Monoclinic Ba3SrAu2O4I2 from first principles

Ba3SrAu2O4I2 was built from Ba2AuO2I (R-3m; itself a constructed crystal) by replacing 25% of the Ba by Sr in an ordered pattern.

Method
The DFT code relaxed the cell in r2SCAN, with the DFT code's soft PAW datasets, plane waves to 500 eV, Gaussian smearing of 0.02 eV. That geometry also served for the hybrid HSE06. A copy was also relaxed with PBEsol.

Computing times, on virtual CPUs of a shared Intel Xeon server
Method | k-points | One run
r2SCAN | 5×3×5 | 2.5 min on 2 CPUs
PBEsol | 5×3×5 | 3.1 min on 1 CPU
HSE06 | 3×2×3 | 2 min on 2 CPUs
HSEsol | 3×2×3 | 2.3 min on 2 CPUs
One run is the wall time to compute the 12-atom cell from scratch, at fixed geometry with those k-points, plus any analysis of its bands, orbitals and charges, which differs between methods.

Spin-orbit coupling is left out of the properties listed below, though the crystal holds I. The formation energy's elemental references include the I2 molecule.

Structure
The crystal is monoclinic, Cm (No. 8), with a = 20.845 Å, b = 4.310 Å, c = 7.483 Å, β = 96.9°. Its sites are O 2a (0.9057, 0, 0.966), 2a (0.4039, 0, 0.470), 2a (0.0994, 0, 0.016), 2a (0.5973, 0, 0.549); I 2a (0.2461, 0, 0.753), 2a (0.7472, 0, 0.244); Sr 2a (0.6252, 0, 0.875); Ba 2a (0.1211, 0, 0.374), 2a (0.3775, 0, 0.125), 2a (0.8733, 0, 0.625); Au 2a (0.0027, 0, 0.990), 2a (0.5006, 0, 0.511).

Properties
Method | Band gap (eV) | Formation energy (eV/atom) | Volume per atom (Å³) | Mean static permittivity
r2SCAN | 2.53 | −2.130 | 27.81 | 8.5
HSE06 | 3.43 | n/a | n/a | n/a
PBEsol | 2.14 | −1.969 | 26.82 | 9.1

In r2SCAN the gap is direct in this ordered cell; the valence edge is mainly O p and Au d.

Stability
At 0 K, r2SCAN finds no imaginary vibration at the zone centre. Its r2SCAN energy of mixing from Ba2AuO2I and Sr2AuO2I in the R-3m structure is +5 meV/atom.